Relaxed structures from a DFT study of interstitial H in amorphous In-Ga oxide (In:Ga = 3:1)

They can include metastable forms and reference structures, such as a clean host or a free molecule. Learned potentials proposed many of the starting structures, and made any amorphous part.

A periodic cell (Ga18HIn54O108, charge +1), relaxed in r2SCAN:
181
Lattice="13.3473 0 0 0 13.3473 0 0 0 13.3473" pbc="T T T"
In 10.28 4.482 0.002
In 8.528 12.239 0.149
In 8.013 7.084 0.218
O 9.086 2.691 0.315
O 3.694 4.872 0.281
O 10.31 0.306 0.44
H 9.698 1.901 0.445
Ga 5.561 5.227 0.422
O 7.292 0.655 0.568
O 5.969 3.433 0.706
O 1.907 1.691 0.848
In 3.838 2.741 0.822
O 4.374 0.682 0.891
In 10.408 9.834 0.884
In 0.287 11.01 0.933
In 1.872 5.819 1.098
In 3.03 9.135 1.234
O 6.926 11.186 1.23
O 9.382 5.939 1.284
O 0.025 6.887 1.34
O 11.67 3.928 1.449
O 6.347 6.505 1.472
In 0.078 2.558 1.561
O 8.924 8.588 1.738
In 2.586 13.184 1.679
In 7.431 2.383 1.874
O 9.547 11.59 1.932
O 5.045 9.319 2.006
O 3.256 11.191 2.01
O 3.102 7.169 2.195
O 11.968 10.096 2.215
O 1.25 9.493 2.302
Ga 10.447 13.272 2.34
O 11.781 1.355 2.543
O 1.046 4.433 2.474
O 0.772 12.323 2.535
Ga 9.562 7.098 2.738
In 12.456 5.344 2.858
In 8.03 10.312 2.881
O 9.051 1.029 3.046
O 3.681 3.004 2.96
O 8.494 3.789 3.034
In 12.959 8.313 2.961
In 5.111 11.321 3.027
In 5.543 7.526 3.077
O 11.296 7.075 3.202
O 1.036 1.854 3.407
In 10.345 2.763 3.413
O 6.31 1.669 3.473
O 3.954 13.244 3.554
Ga 4.529 1.639 3.794
In 1.894 10.913 3.804
O 11.388 12.47 3.81
In 13.165 0.322 3.95
O 6.863 8.933 3.931
O 6.905 11.811 3.908
Ga 7.634 5.078 4.048
Ga 11.408 10.671 4.025
O 5.852 5.563 4.056
O 8.472 6.733 4.139
In 1.974 3.485 4.221
O 11.84 3.892 4.249
In 2.408 7.077 4.152
O 0.38 6.653 4.279
O 9.659 10.056 4.304
In 7.533 0.342 4.482
O 12.787 9.634 4.689
O 3.883 10.906 4.791
O 4.27 7.691 4.863
O 2.789 5.231 5.136
O 2.019 9.08 5.051
O 1.539 12.53 5.165
O 3.959 1.658 5.614
O 10.099 2.186 5.681
O 8.022 4.524 5.737
In 7.56 8.139 5.678
Ga 3.894 9.33 5.758
Ga 9.268 11.003 5.834
In 3.75 12.826 5.776
O 12.518 0.868 5.891
In 4.758 5.668 5.857
O 8.729 12.766 5.953
O 0.754 3.603 6.123
O 7.161 1.785 6.204
In 12.019 3.101 6.226
In 0.302 5.757 6.239
Ga 0.53 9.214 6.167
Ga 8.597 2.947 6.423
O 10.985 11.324 6.367
O 5.66 9.376 6.468
O 11.64 5.352 6.627
O 5.738 12.669 6.603
In 10.682 0.191 6.674
O 6.306 6.844 6.801
O 8.263 9.899 6.868
In 0.528 12.751 6.959
In 5.071 2.267 7.242
O 8.984 7.178 7.199
O 0.429 7.683 7.156
O 0.373 10.601 7.348
O 5.477 4.291 7.395
O 3.26 9.321 7.546
In 7.706 5.471 7.588
Ga 10.714 6.561 7.581
In 6.386 10.897 7.648
In 7.423 0.365 7.72
O 3.779 6.451 7.743
O 2.677 12.4 7.804
O 1.01 1.158 8.089
O 8.713 3.68 8.106
In 5.061 8.184 8.132
O 11.228 8.323 8.146
O 0.868 5.247 8.222
In 11.805 10.693 8.22
O 12.135 12.791 8.245
O 9.431 0.684 8.324
O 11.798 2.638 8.345
In 1.386 3.247 8.332
O 3.294 2.273 8.63
In 8.997 8.878 8.629
Ga 3.114 10.765 8.686
Ga 2.242 6.302 8.758
O 5.872 1.242 8.874
Ga 2.456 0.45 9.093
O 6.914 8.936 9.064
O 4.883 11.001 9.139
O 7.404 12.117 9.09
In 4.928 5.284 9.246
O 10.345 5.652 9.203
In 13.07 8.042 9.211
O 10.028 10.709 9.391
In 12.682 1.035 9.526
In 10.314 3.523 9.499
O 7 6.048 9.517
O 1.645 7.655 9.775
O 2.943 4.932 9.866
In 9.481 12.672 9.906
O 12.659 9.983 10.139
O 4.609 7.528 10.151
O 2.355 10.329 10.283
In 5.62 12.588 10.293
O 0.578 2.691 10.361
O 0.969 13.201 10.435
O 3.629 0.207 10.489
In 4.574 2.158 10.457
O 9.504 8.171 10.535
O 5.591 3.921 10.635
O 11.147 0.391 10.829
O 8.686 3.052 10.804
Ga 10.471 6.603 10.778
In 6.606 7.792 10.793
O 12.289 6.985 10.901
In 7.519 4.687 11.021
In 2.875 8.456 11.237
In 10.805 9.745 11.222
In 0.814 11.232 11.347
O 11.294 3.895 11.512
O 5.95 1.069 11.637
O 8.38 13.062 11.558
Ga 12.958 3.264 11.835
In 2.446 4.642 11.803
In 7.94 1.635 12.034
O 3.16 2.609 12.001
O 9.266 5.797 11.966
In 1.752 0.94 12.154
O 6.522 5.964 12.316
O 5.599 11.797 12.269
O 1.919 6.757 12.449
O 7.212 8.69 12.505
Ga 11.691 0.13 12.576
O 9.577 10.708 12.552
In 13.277 7.671 12.69
O 12.408 11.745 12.679
O 12.925 1.578 12.8
O 4.05 9.004 12.798
O 1.051 9.525 12.792
O 0.742 4.222 12.937
O 11.429 8.616 12.905
O 1.717 12.368 13.113
Ga 5.664 0.037 13.194
In 5.806 9.971 13.344

A periodic cell (Ga18HIn54O108, charge +1), relaxed in HSE06:
181
Lattice="13.3473 0 0 0 13.3473 0 0 0 13.3473" pbc="T T T"
In 8.55 12.23 0.141
In 7.986 7.058 0.223
O 9.08 2.695 0.323
O 3.682 4.857 0.295
O 10.321 0.31 0.437
Ga 5.55 5.209 0.445
H 9.689 1.914 0.456
O 7.3 0.653 0.562
In 3.819 2.73 0.85
O 5.937 3.422 0.761
O 4.37 0.68 0.872
O 1.895 1.689 0.882
In 10.4 9.81 0.864
In 0.294 11.018 0.932
In 1.855 5.839 1.083
O 6.991 11.134 1.179
O 9.349 5.918 1.282
O 0.03 6.908 1.324
In 3.044 9.134 1.27
O 11.722 3.967 1.389
O 6.307 6.522 1.466
In 0.056 2.564 1.571
O 8.934 8.571 1.731
In 2.605 13.164 1.664
In 7.416 2.368 1.884
O 9.568 11.579 1.919
O 5.058 9.326 2.027
O 3.261 11.181 2.034
O 3.069 7.175 2.198
O 11.972 10.072 2.175
O 1.252 9.508 2.305
Ga 10.447 13.273 2.33
O 1.041 4.455 2.461
O 0.788 12.332 2.53
O 11.751 1.377 2.555
Ga 9.565 7.081 2.728
In 12.447 5.332 2.855
In 12.969 8.302 2.947
In 8.035 10.309 2.863
O 3.661 2.97 2.987
O 9.043 1.006 3.057
O 8.475 3.758 3.059
In 5.569 7.537 3.096
In 5.088 11.303 3.065
O 11.306 7.064 3.16
O 0.965 1.908 3.43
O 6.3 1.639 3.475
In 10.305 2.728 3.476
O 3.941 13.229 3.56
Ga 4.523 1.614 3.815
In 1.888 10.921 3.809
O 6.895 11.814 3.85
O 11.42 12.456 3.77
In 13.162 0.328 3.943
O 6.901 8.921 3.938
Ga 11.404 10.659 3.952
Ga 7.648 5.071 4.071
O 5.875 5.587 4.072
O 8.496 6.718 4.145
In 1.956 3.516 4.2
O 11.78 3.908 4.245
In 2.405 7.075 4.154
O 0.385 6.646 4.286
O 9.662 10.084 4.29
In 7.526 0.324 4.478
O 12.754 9.616 4.665
O 3.868 10.899 4.812
O 4.261 7.697 4.856
O 2.811 5.232 5.116
O 2.002 9.083 5.05
O 1.531 12.53 5.165
O 3.987 1.605 5.64
O 10.086 2.194 5.707
In 7.566 8.134 5.688
O 8.019 4.514 5.759
Ga 3.879 9.321 5.773
Ga 9.277 11.005 5.831
In 3.752 12.806 5.797
O 12.496 0.862 5.88
In 4.764 5.678 5.854
O 8.721 12.761 5.93
O 0.731 3.621 6.108
Ga 0.495 9.215 6.147
O 7.161 1.769 6.214
In 12.01 3.112 6.221
In 0.296 5.771 6.253
O 10.961 11.354 6.41
Ga 8.579 2.938 6.46
O 5.652 9.36 6.479
O 5.743 12.62 6.604
In 10.674 0.193 6.688
O 11.654 5.359 6.652
O 6.32 6.838 6.801
O 8.269 9.891 6.857
In 0.52 12.759 6.949
O 8.996 7.181 7.206
O 0.402 7.696 7.155
In 5.064 2.267 7.253
O 0.343 10.611 7.315
O 5.445 4.282 7.366
In 7.729 5.49 7.592
Ga 10.727 6.573 7.597
O 3.264 9.318 7.556
In 7.398 0.334 7.708
In 6.388 10.871 7.659
O 3.806 6.454 7.764
O 2.674 12.394 7.809
O 1.014 1.155 8.081
O 8.706 3.699 8.128
In 5.064 8.182 8.141
O 0.946 5.239 8.194
O 11.232 8.329 8.157
In 11.808 10.723 8.231
O 12.155 12.808 8.247
O 9.402 0.645 8.31
O 11.757 2.628 8.333
In 1.383 3.236 8.31
O 3.283 2.284 8.645
In 9.013 8.889 8.622
Ga 3.118 10.761 8.693
Ga 2.272 6.313 8.789
O 5.866 1.238 8.852
Ga 2.455 0.45 9.098
O 6.934 8.918 9.054
O 4.887 10.977 9.141
O 7.386 12.109 9.098
In 4.942 5.247 9.219
O 10.356 5.66 9.212
In 13.081 8.073 9.213
O 10.032 10.72 9.392
In 12.685 1.05 9.52
In 10.318 3.545 9.509
O 6.983 6.036 9.52
O 1.649 7.672 9.776
O 2.987 4.981 9.912
In 9.48 12.673 9.905
O 12.656 10.004 10.13
O 4.616 7.581 10.163
O 0.54 2.719 10.318
O 2.347 10.335 10.287
In 5.612 12.562 10.294
O 3.667 0.19 10.452
In 4.579 2.133 10.462
O 9.515 8.179 10.519
O 0.993 13.236 10.454
O 5.607 3.888 10.595
O 11.159 0.39 10.815
O 8.694 3.06 10.826
Ga 10.479 6.616 10.783
In 6.609 7.787 10.775
O 12.296 7.014 10.892
In 7.514 4.677 11.016
In 2.883 8.469 11.245
In 10.811 9.737 11.207
In 0.827 11.253 11.355
O 11.294 3.903 11.512
O 5.974 1.064 11.625
O 8.414 13.067 11.566
Ga 12.965 3.289 11.82
In 2.477 4.638 11.816
In 7.958 1.625 12.033
O 3.154 2.585 12.004
O 9.273 5.803 11.963
In 1.726 0.955 12.191
O 6.528 5.91 12.338
O 5.608 11.8 12.272
O 1.926 6.784 12.455
O 7.176 8.646 12.504
O 9.614 10.716 12.541
Ga 11.694 0.146 12.565
In 13.282 7.694 12.683
O 12.451 11.789 12.683
O 12.933 1.599 12.787
O 4.018 9.059 12.821
O 1.015 9.557 12.785
O 0.766 4.24 12.897
O 11.425 8.613 12.883
O 1.742 12.382 13.117
Ga 5.673 0.047 13.181
In 10.276 4.481 13.344
In 5.805 9.968 13.338

A periodic cell (Ga18HIn54O108, charge -1), relaxed in r2SCAN:
181
Lattice="13.3473 0 0 0 13.3473 0 0 0 13.3473" pbc="T T T"
In 8.382 12.1 0.032
O 10.267 0.305 0.205
O 3.645 4.829 0.302
In 7.934 7.023 0.308
O 7.421 0.666 0.515
Ga 5.52 5.145 0.518
O 4.421 0.613 0.82
O 1.912 1.56 0.818
In 3.797 2.664 0.804
In 10.396 9.844 0.845
O 5.842 3.367 0.886
In 0.309 10.88 0.851
In 1.936 5.82 1.183
O 9.367 6 1.332
In 3.075 9.066 1.279
O 6.89 11.11 1.261
O 0.087 6.856 1.443
In 0.129 2.534 1.494
O 11.584 3.842 1.53
O 6.295 6.439 1.569
In 2.623 13.083 1.598
O 8.92 8.629 1.763
O 9.527 11.624 1.811
In 7.484 2.371 1.864
O 5.069 9.263 2.008
O 3.283 11.126 1.998
O 1.26 9.43 2.247
O 11.967 10.062 2.186
Ga 10.403 13.319 2.174
O 11.883 1.253 2.335
O 3.165 7.139 2.294
O 1.069 4.395 2.474
O 0.785 12.235 2.466
O 9.148 1.207 2.775
In 12.485 5.325 2.845
Ga 9.568 7.153 2.772
O 3.655 3.005 2.92
In 8.043 10.327 2.887
In 12.953 8.293 2.972
In 5.124 11.277 3.014
O 8.458 3.827 3.078
In 10.417 2.815 3.178
O 11.302 7.052 3.24
In 5.539 7.519 3.152
O 1.014 1.849 3.407
O 3.932 13.265 3.481
O 6.358 1.639 3.582
Ga 4.547 1.66 3.723
O 11.33 12.482 3.697
In 13.133 0.283 3.829
In 1.858 10.85 3.765
O 6.888 11.786 3.922
Ga 7.619 5.134 4.046
O 6.832 8.973 3.979
Ga 11.419 10.7 3.989
O 11.847 3.869 4.216
O 5.832 5.594 4.167
O 8.441 6.797 4.151
In 2.439 7.071 4.248
O 9.684 10.015 4.247
In 2.007 3.433 4.253
O 0.406 6.643 4.303
O 12.849 9.687 4.632
O 3.843 10.907 4.758
In 7.1 0.233 4.947
O 4.299 7.726 4.967
O 2.039 9.076 5.063
O 1.465 12.499 5.103
O 2.805 5.214 5.193
O 3.832 1.767 5.514
O 10.085 2.172 5.597
In 3.551 12.89 5.638
In 7.509 8.177 5.733
O 12.476 0.824 5.799
O 8.015 4.612 5.763
Ga 3.949 9.388 5.811
Ga 9.291 10.974 5.772
O 8.761 12.715 5.867
In 4.761 5.686 5.987
In 12.007 3.053 6.14
O 0.741 3.576 6.107
Ga 0.535 9.21 6.142
Ga 8.571 2.966 6.207
In 0.313 5.73 6.247
O 11.034 11.275 6.24
O 5.543 12.878 6.311
O 7.162 1.795 6.471
In 10.603 0.191 6.561
O 11.638 5.361 6.578
O 5.702 9.549 6.565
O 6.308 6.894 6.915
O 8.262 9.957 6.876
In 0.444 12.718 6.899
O 0.427 7.681 7.123
In 5.002 2.222 7.167
O 8.952 7.167 7.198
O 0.362 10.589 7.317
O 5.481 4.259 7.47
Ga 10.699 6.568 7.518
In 6.443 11.319 7.45
O 3.297 9.344 7.586
In 7.698 5.438 7.678
O 2.663 12.399 7.747
O 3.827 6.468 7.833
O 0.944 1.09 8.028
O 8.674 3.503 8.019
O 11.214 8.329 8.068
In 11.765 10.638 8.133
O 0.906 5.234 8.219
In 5.119 8.287 8.236
O 12.05 12.745 8.161
O 11.924 2.699 8.273
In 1.273 3.193 8.292
O 9.674 0.808 8.392
O 3.206 2.243 8.584
In 8.948 8.873 8.615
In 7.746 1.52 8.664
Ga 3.205 10.827 8.684
Ga 2.294 6.239 8.821
O 5.73 1.35 8.888
O 7.438 12.501 8.92
Ga 2.406 0.438 9.039
O 4.991 11.181 9.017
O 10.289 5.581 9.1
In 13.08 8.023 9.146
O 6.945 8.843 9.202
O 10.013 10.662 9.341
In 10.336 3.453 9.412
In 4.983 5.274 9.378
In 12.618 0.966 9.456
O 7.103 5.799 9.661
O 1.638 7.61 9.788
In 9.462 12.603 9.809
O 2.967 4.9 9.953
O 12.651 9.966 10.046
O 4.664 7.467 10.225
O 0.557 2.609 10.311
O 2.458 10.317 10.265
In 5.743 12.655 10.295
O 0.876 13.094 10.37
O 3.5 0.205 10.501
In 4.492 2.149 10.488
O 8.564 2.632 10.475
O 9.498 8.145 10.495
Ga 10.398 6.543 10.687
O 12.206 6.998 10.747
O 11.12 0.315 10.793
O 5.571 3.863 10.76
In 6.722 7.568 10.837
In 10.832 9.681 11.182
In 2.781 8.415 11.298
In 0.807 11.121 11.261
O 11.154 3.521 11.426
In 7.55 4.312 11.369
O 5.954 1.047 11.515
O 8.375 13.052 11.476
Ga 12.879 3.085 11.782
O 9.206 5.732 11.844
In 2.329 4.562 11.851
O 3.086 2.571 12.02
In 1.774 0.808 12.075
In 8.878 1.527 12.302
O 5.806 11.799 12.272
O 6.526 5.831 12.427
O 1.816 6.614 12.487
O 7.175 8.593 12.546
O 9.528 10.626 12.476
Ga 11.753 13.345 12.501
O 1.01 9.355 12.648
O 12.389 11.608 12.633
O 12.982 1.406 12.715
In 13.103 7.386 12.698
O 4.015 8.969 12.814
H 11.794 5.836 12.943
O 11.459 8.648 12.895
O 0.613 4.012 12.957
O 1.723 12.229 13.05
Ga 5.789 0.165 13.096
O 8.631 3.322 13.29
In 10.371 4.651 13.321
In 5.789 9.937 13.305

A periodic cell (Ga18HIn54O108, charge -1), relaxed in HSE06:
181
Lattice="13.3473 0 0 0 13.3473 0 0 0 13.3473" pbc="T T T"
In 8.422 12.099 0.036
O 10.282 0.318 0.186
O 3.634 4.815 0.324
In 7.895 7.009 0.315
O 7.417 0.659 0.524
Ga 5.515 5.128 0.533
O 4.421 0.615 0.825
O 1.913 1.556 0.837
In 3.791 2.655 0.834
In 10.398 9.829 0.827
In 0.332 10.893 0.848
O 5.827 3.359 0.934
In 1.934 5.848 1.183
O 6.965 11.055 1.195
O 9.347 6.01 1.311
In 3.1 9.074 1.316
O 0.086 6.865 1.437
In 0.129 2.542 1.48
O 11.581 3.86 1.519
O 6.25 6.461 1.561
In 2.64 13.075 1.597
O 8.937 8.63 1.763
O 9.564 11.628 1.798
In 7.467 2.348 1.894
O 5.087 9.278 2.028
O 3.291 11.124 2.02
O 11.979 10.048 2.148
O 1.267 9.448 2.242
Ga 10.426 13.333 2.154
O 11.901 1.265 2.314
O 3.138 7.156 2.304
O 1.063 4.417 2.451
O 0.806 12.242 2.47
O 9.179 1.235 2.731
In 12.482 5.327 2.841
Ga 9.573 7.148 2.76
In 8.049 10.329 2.869
O 3.645 2.973 2.954
In 12.964 8.292 2.961
In 10.416 2.838 3.139
O 8.441 3.822 3.074
In 5.104 11.265 3.054
O 11.313 7.051 3.204
In 5.563 7.534 3.173
O 0.973 1.898 3.415
O 3.923 13.253 3.5
O 6.358 1.605 3.608
O 11.368 12.482 3.659
In 13.14 0.301 3.816
Ga 4.547 1.638 3.758
In 1.857 10.86 3.772
O 6.884 11.807 3.843
Ga 11.418 10.7 3.915
O 6.868 8.964 3.99
Ga 7.634 5.131 4.066
In 1.983 3.474 4.224
O 11.806 3.887 4.209
O 5.856 5.624 4.185
O 8.466 6.785 4.152
O 9.69 10.05 4.229
O 0.412 6.636 4.311
In 2.435 7.076 4.258
O 12.815 9.676 4.613
O 3.83 10.893 4.773
In 7.07 0.196 4.982
O 4.288 7.736 4.963
O 2.015 9.079 5.062
O 1.479 12.501 5.11
O 2.831 5.214 5.164
O 3.886 1.706 5.561
O 10.08 2.171 5.63
In 7.516 8.17 5.745
In 3.564 12.869 5.666
O 12.463 0.818 5.78
O 8.008 4.59 5.778
Ga 3.943 9.382 5.828
Ga 9.3 10.978 5.768
O 8.774 12.719 5.815
In 4.762 5.698 5.987
In 11.997 3.052 6.124
O 0.721 3.599 6.09
Ga 0.501 9.215 6.126
Ga 8.561 2.946 6.235
In 0.294 5.746 6.262
O 11.011 11.304 6.28
O 5.562 12.778 6.308
O 7.149 1.779 6.492
In 10.594 0.196 6.567
O 11.639 5.371 6.587
O 5.699 9.53 6.583
O 6.313 6.889 6.91
O 8.27 9.948 6.863
In 0.437 12.732 6.881
O 0.4 7.695 7.125
In 5.004 2.252 7.198
O 8.95 7.159 7.208
O 0.335 10.601 7.289
O 5.462 4.276 7.468
Ga 10.698 6.572 7.528
In 6.439 11.275 7.502
O 3.304 9.342 7.597
In 7.693 5.438 7.678
O 3.838 6.469 7.846
O 2.666 12.398 7.76
O 0.952 1.094 8.015
O 8.653 3.5 8.04
O 11.21 8.327 8.076
In 11.764 10.674 8.144
O 0.97 5.227 8.192
In 5.123 8.275 8.242
O 12.073 12.766 8.152
O 11.869 2.672 8.25
In 1.284 3.189 8.266
O 9.625 0.752 8.385
O 3.202 2.257 8.597
In 8.961 8.876 8.607
In 7.735 1.513 8.685
Ga 3.195 10.822 8.691
O 5.727 1.354 8.892
Ga 2.313 6.251 8.851
Ga 2.403 0.445 9.042
O 4.975 11.162 9.043
O 7.408 12.468 8.964
O 10.305 5.575 9.101
In 13.083 8.048 9.148
O 6.96 8.836 9.187
O 10.012 10.665 9.342
In 12.622 0.977 9.443
In 10.33 3.458 9.414
In 4.988 5.274 9.387
O 7.097 5.801 9.657
O 1.636 7.623 9.799
In 9.441 12.59 9.827
O 2.99 4.94 10.001
O 12.643 9.981 10.038
O 4.681 7.477 10.222
O 0.527 2.634 10.259
O 2.432 10.324 10.266
In 5.708 12.638 10.311
O 0.89 13.12 10.38
O 3.506 0.214 10.493
In 4.5 2.141 10.506
O 8.568 2.62 10.481
O 9.509 8.141 10.478
O 5.596 3.843 10.727
Ga 10.408 6.54 10.682
O 12.211 7.016 10.739
O 11.137 0.29 10.766
In 6.727 7.568 10.816
In 10.832 9.663 11.166
In 2.745 8.447 11.327
In 0.798 11.142 11.26
O 11.159 3.528 11.411
In 7.56 4.308 11.362
O 5.947 1.022 11.519
O 8.388 13.053 11.501
Ga 12.883 3.089 11.754
O 9.208 5.721 11.821
In 2.34 4.557 11.874
O 3.087 2.561 12.031
In 1.781 0.805 12.094
In 8.857 1.528 12.318
O 5.754 11.792 12.279
O 6.529 5.792 12.444
Ga 11.761 0.009 12.477
O 1.805 6.613 12.499
O 7.148 8.559 12.537
O 9.569 10.636 12.464
O 0.999 9.369 12.625
O 12.434 11.639 12.641
O 12.998 1.411 12.684
In 13.098 7.39 12.695
O 3.995 8.987 12.836
O 0.617 3.999 12.933
H 11.784 5.835 12.927
O 11.466 8.653 12.878
Ga 5.79 0.148 13.104
O 1.75 12.236 13.058
O 8.627 3.325 13.273
In 10.357 4.655 13.308
In 5.79 9.932 13.292

A periodic cell (Ga18HIn54O108, charge +1), relaxed in r2SCAN:
181
Lattice="13.3473 0 0 0 13.3473 0 0 0 13.3473" pbc="T T T"
In 10.184 4.493 0.007
In 5.753 9.824 0.031
O 10.457 0.578 0.199
O 3.643 4.894 0.295
In 7.981 7.034 0.282
O 7.429 0.609 0.41
Ga 5.523 5.164 0.507
H 10.934 1.334 0.589
O 4.398 0.644 0.808
O 1.886 1.601 0.815
In 3.759 2.71 0.77
O 5.817 3.37 0.839
In 10.448 9.956 0.819
In 0.242 10.975 0.958
In 1.842 5.809 1.13
In 2.957 9.074 1.226
O 9.459 6.035 1.283
O 13.311 6.852 1.342
O 6.802 11.031 1.348
O 11.547 3.857 1.445
In 0.1 2.527 1.547
O 6.343 6.439 1.55
In 2.607 13.098 1.579
O 8.962 8.674 1.733
O 9.464 11.709 1.718
In 7.44 2.328 1.785
O 4.955 9.201 2.002
O 3.246 11.127 1.992
O 3.05 7.141 2.238
O 1.205 9.446 2.308
O 11.919 10.084 2.268
Ga 10.327 13.254 2.34
O 11.775 1.254 2.394
O 0.996 4.392 2.45
O 0.774 12.286 2.532
Ga 9.574 7.197 2.746
O 9.065 1.176 2.806
In 12.427 5.338 2.818
O 3.61 3.032 2.887
In 8.053 10.317 2.901
O 8.427 3.836 2.965
In 12.914 8.292 2.98
In 5.109 11.22 3.01
In 5.523 7.506 3.128
In 10.334 2.806 3.232
O 11.278 7.054 3.291
O 0.953 1.873 3.436
O 3.897 13.282 3.447
O 6.324 1.648 3.514
Ga 4.514 1.68 3.668
In 1.853 10.861 3.791
O 11.292 12.468 3.798
In 13.112 0.29 3.883
O 6.792 8.983 3.947
O 6.872 11.768 3.939
Ga 7.589 5.137 3.968
O 5.797 5.582 4.123
O 8.393 6.81 4.072
Ga 11.415 10.672 4.096
O 11.818 3.866 4.164
In 2.416 7.106 4.211
In 1.992 3.452 4.251
O 0.389 6.65 4.267
O 9.658 10.023 4.271
O 12.841 9.659 4.692
O 3.832 10.921 4.758
In 7.107 0.254 4.868
O 4.278 7.738 4.946
O 2.04 9.091 5.115
O 1.429 12.509 5.142
O 2.746 5.247 5.192
O 3.809 1.81 5.461
O 10.087 2.193 5.543
In 3.54 12.921 5.579
O 8.031 4.633 5.683
In 7.511 8.19 5.685
Ga 3.922 9.4 5.823
Ga 9.263 10.98 5.8
O 8.759 12.731 5.829
O 12.469 0.829 5.858
In 4.732 5.72 5.943
In 11.979 3.104 6.12
O 0.71 3.575 6.121
Ga 8.579 3 6.162
In 0.326 5.75 6.223
Ga 0.539 9.215 6.193
O 11.018 11.244 6.278
O 5.532 12.952 6.259
O 7.177 1.82 6.405
In 10.586 0.186 6.524
O 11.64 5.359 6.547
O 5.689 9.573 6.537
O 6.306 6.922 6.868
O 8.236 9.945 6.876
In 0.4 12.704 6.941
In 5.038 2.259 7.074
O 8.957 7.159 7.173
O 0.419 7.678 7.155
O 5.516 4.294 7.402
O 0.359 10.605 7.37
In 6.395 11.368 7.362
Ga 10.696 6.554 7.5
In 7.664 5.444 7.611
O 3.338 9.408 7.641
O 2.737 12.435 7.699
O 3.831 6.491 7.801
O 8.686 3.541 7.969
O 11.219 8.296 8.117
O 0.888 1.024 8.156
O 0.857 5.267 8.23
In 5.145 8.293 8.206
In 11.771 10.589 8.179
O 11.971 12.723 8.241
O 9.693 0.895 8.337
O 11.959 2.764 8.287
In 1.141 3.213 8.32
O 3.198 2.35 8.432
In 7.729 1.549 8.575
In 8.931 8.849 8.598
Ga 3.268 10.901 8.735
Ga 2.577 0.602 8.774
O 5.704 1.393 8.836
Ga 2.284 6.263 8.764
O 7.54 12.523 8.755
O 10.337 5.593 9.106
O 5.056 11.285 9.056
In 13.05 7.94 9.207
O 6.941 8.841 9.211
In 4.978 5.234 9.318
In 10.324 3.49 9.402
O 10.001 10.641 9.357
In 12.505 1.003 9.476
O 7.096 5.766 9.628
In 9.534 12.631 9.69
O 1.647 7.631 9.765
O 2.966 4.93 9.896
O 12.63 9.898 10.132
O 4.68 7.468 10.204
O 2.45 10.379 10.287
O 0.502 2.586 10.363
O 8.558 2.636 10.421
In 6.15 12.509 10.352
O 3.05 0.352 10.49
In 4.43 2.097 10.467
O 9.472 8.088 10.483
O 5.532 3.815 10.716
Ga 10.412 6.509 10.713
In 6.744 7.533 10.818
O 10.887 0.558 10.874
O 12.236 6.901 10.886
O 0.134 13.078 10.94
In 2.919 8.401 11.182
In 10.749 9.647 11.195
In 7.492 4.269 11.332
O 8.306 12.945 11.346
O 5.813 0.906 11.444
In 0.8 11.097 11.352
O 11.166 3.731 11.467
Ga 12.888 3.242 11.817
In 2.409 4.681 11.821
O 9.23 5.709 11.893
O 3.076 2.656 12.015
In 1.655 0.925 12.059
In 8.933 1.419 12.145
O 5.979 11.731 12.347
Ga 11.993 13.335 12.306
O 6.547 5.815 12.402
O 1.89 6.777 12.472
O 7.159 8.572 12.533
O 9.422 10.58 12.47
In 13.225 7.625 12.68
O 12.896 1.616 12.845
O 3.948 9.078 12.778
O 0.983 9.489 12.802
O 0.643 4.259 12.885
O 11.393 8.594 12.9
O 12.146 11.578 12.885
Ga 5.732 0.154 13.09
O 1.623 12.304 13.091
O 8.542 3.177 13.214
In 8.153 11.957 13.302
